Relaxed point defects in AlLaN2 (I-42d)

Each is one defect in a periodic cell, named by the atoms that it adds and removes. Nearby atoms may have rearranged, and its site needn't be the most stable one. Unless it was free, the lattice is the bulk crystal's, which may come from another functional.

N in place of one Al atom (Al15La16N33, charge +2), loosely relaxed in r2SCAN:
64
Lattice="5.5616 5.5616 -7.2928 5.5616 5.5616 7.2928 5.5616 -5.5616 -7.2928" pbc="T T T"
N 9.668 1.848 -11.799
La 11.126 0.005 -10.95
N 9.302 -1.371 -10.009
Al 8.329 0.002 -9.099
La 11.132 2.762 -9.096
N 6.963 -0.968 -8.168
N 9.716 0.956 -8.17
N 12.538 4.58 -8.172
N 6.677 4.87 -8.1
Al 5.563 0 -7.292
La 8.377 2.772 -7.345
La 8.355 -2.766 -7.249
N 6.252 -4.46 -6.487
N 6.547 1.403 -6.404
N 12.09 1.409 -6.42
N 10.157 4.169 -6.411
Al 5.438 -2.851 -5.506
La 8.369 -0.002 -5.491
Al 5.681 2.844 -5.505
Al 11.129 2.795 -5.494
La 8.327 5.518 -5.486
La 13.914 5.597 -5.497
N 6.911 -1.975 -4.67
N 4.198 1.972 -4.679
N 9.752 1.827 -4.589
N 12.533 3.769 -4.619
N 9.697 7.356 -4.642
N 7.008 3.705 -4.497
La 5.564 0.006 -3.655
Al 13.921 2.838 -3.682
La 11.116 5.572 -3.654
Al 8.32 8.279 -3.686
La 11.115 0.002 -3.643
Al 8.405 2.763 -3.611
Al 13.841 8.352 -3.61
N 9.27 -1.456 -2.796
N 9.341 4.144 -2.671
N 7.384 6.926 -2.716
N 12.91 6.969 -2.668
N 3.589 -1.372 -2.614
N 7.545 1.365 -2.606
Al 8.412 -0.124 -1.792
Al 2.718 0.116 -1.798
La 5.564 2.796 -1.804
La 11.174 2.769 -1.794
Al 8.36 5.553 -1.811
La 11.086 8.362 -1.796
N 4.157 0.975 -0.894
N 6.981 4.602 -0.867
N 9.735 6.526 -0.896
N 10.028 0.687 -0.821
La 8.328 2.776 -0.059
N 0.006 0.005 -0.007
Al 5.564 0.001 -0.004
Al 5.566 5.563 -0.001
La 8.346 8.314 0.039
N 10.426 10.005 0.806
N 6.531 1.396 0.883
N 4.604 4.15 0.862
N 10.142 4.156 0.886
Al 5.555 2.768 1.8
La 8.317 5.543 1.81
N 6.918 3.732 2.727
N 7.413 7.006 4.495

N in place of one Al atom (Al15La16N33, charge -2), loosely relaxed in r2SCAN:
64
Lattice="5.5616 5.5616 -7.2928 5.5616 5.5616 7.2928 5.5616 -5.5616 -7.2928" pbc="T T T"
N 9.822 1.784 -11.774
Al 8.317 -2.757 -10.87
N 9.258 -1.479 -9.818
La 11.05 2.834 -9.268
Al 8.3 0.02 -9.096
N 12.416 4.635 -8.364
N 9.836 0.915 -8.321
N 6.957 -0.94 -8.152
N 7.434 4.531 -7.878
La 13.67 2.602 -7.476
Al 11.129 5.549 -7.28
N 5.855 -4.889 -7.234
La 8.474 2.594 -7.19
N 6.423 -3.808 -6.695
N 10.218 4.159 -6.368
N 6.477 1.319 -6.291
N 12.049 1.256 -6.23
La 14.285 5.556 -5.911
La 8.136 5.484 -5.728
Al 5.522 -2.7 -5.4
La 8.253 -0.054 -5.397
Al 5.511 2.694 -5.433
Al 11.169 2.8 -5.431
N 9.695 1.837 -4.676
N 9.648 7.353 -4.694
N 12.586 3.731 -4.593
N 6.951 -1.905 -4.495
N 6.868 3.747 -4.541
N 4.277 1.852 -4.26
Al 8.364 2.807 -3.713
La 11.187 5.606 -3.668
Al 8.4 8.304 -3.651
Al 13.861 8.284 -3.657
La 5.598 -0.045 -3.64
La 5.549 5.503 -3.389
N 7.426 1.318 -2.988
N 3.693 -1.366 -2.884
N 9.322 -1.324 -2.774
N 9.318 4.125 -2.758
N 7.419 6.981 -2.691
N 12.937 7.044 -2.578
Al 8.275 0.037 -1.874
La 5.643 2.63 -1.95
Al 8.388 5.524 -1.9
Al 2.849 -0.034 -1.819
La 11.093 2.522 -1.629
La 11.103 8.69 -1.382
N 6.847 4.649 -1.106
N 4.223 0.941 -0.965
N 9.726 6.458 -0.935
N 9.2 1.156 -0.692
La 2.947 2.888 -0.118
Al 5.574 5.539 -0.014
Al 11.107 5.555 -0.012
La 8.179 3.02 0.154
N 9.955 9.177 0.687
N 6.498 1.36 0.924
N 4.652 4.225 0.998
N 10.17 4.246 1.042
Al 5.53 2.719 1.822
La 8.448 5.664 2.023
N 7.002 3.679 2.617
La 5.561 5.516 3.391
N 7.375 6.84 4.5

N in place of one Al atom (Al15La16N33, charge +3, atomic moments summing to 0.7 μB), loosely relaxed in r2SCAN:
64
Lattice="5.5616 5.5616 -7.2928 5.5616 5.5616 7.2928 5.5616 -5.5616 -7.2928" pbc="T T T"
N 9.676 1.857 -11.795
N 9.305 -1.37 -10.009
Al 8.329 0.001 -9.101
La 11.143 2.751 -9.09
N 6.953 -0.975 -8.187
N 9.702 0.96 -8.155
N 12.531 4.584 -8.167
N 6.656 4.888 -8.109
La 8.372 2.786 -7.353
Al 11.122 5.561 -7.283
La 8.35 -2.757 -7.235
N 6.235 -4.471 -6.486
N 6.547 1.403 -6.421
N 12.089 1.412 -6.433
N 10.16 4.163 -6.396
Al 5.439 -2.835 -5.504
La 8.372 0.02 -5.5
Al 5.688 2.833 -5.509
Al 11.141 2.791 -5.49
La 8.342 5.516 -5.489
La 13.906 5.607 -5.488
N 6.931 -1.977 -4.693
N 4.201 1.972 -4.689
N 9.774 1.827 -4.565
N 12.546 3.771 -4.622
N 9.705 7.35 -4.624
N 7.016 3.701 -4.511
La 5.567 -0.003 -3.668
Al 13.93 2.838 -3.683
La 5.563 5.556 -3.663
Al 8.323 8.281 -3.682
La 11.118 -0.003 -3.639
Al 8.406 2.762 -3.609
La 11.124 5.56 -3.643
Al 13.843 8.356 -3.606
N 9.268 -1.456 -2.788
N 9.335 4.141 -2.666
N 7.384 6.918 -2.731
N 12.917 6.967 -2.675
N 3.583 -1.375 -2.596
N 7.544 1.364 -2.608
Al 8.4 -0.129 -1.795
Al 2.721 0.123 -1.797
La 5.549 2.796 -1.793
La 11.179 2.763 -1.813
Al 8.355 5.553 -1.811
La 11.085 8.349 -1.804
N 4.146 0.972 -0.872
N 6.975 4.6 -0.869
N 9.732 6.529 -0.904
N 10.025 0.676 -0.817
La 8.324 2.79 -0.066
N 11.121 -0.001 -0.003
Al 5.561 5.561 -0.001
Al 11.122 5.561 -0.008
La 8.347 8.32 0.05
N 10.442 10.019 0.801
N 6.531 1.402 0.884
N 4.601 4.15 0.868
N 10.14 4.161 0.886
Al 5.551 2.767 1.802
La 8.312 5.545 1.804
N 6.911 3.731 2.735
N 7.422 7.003 4.485
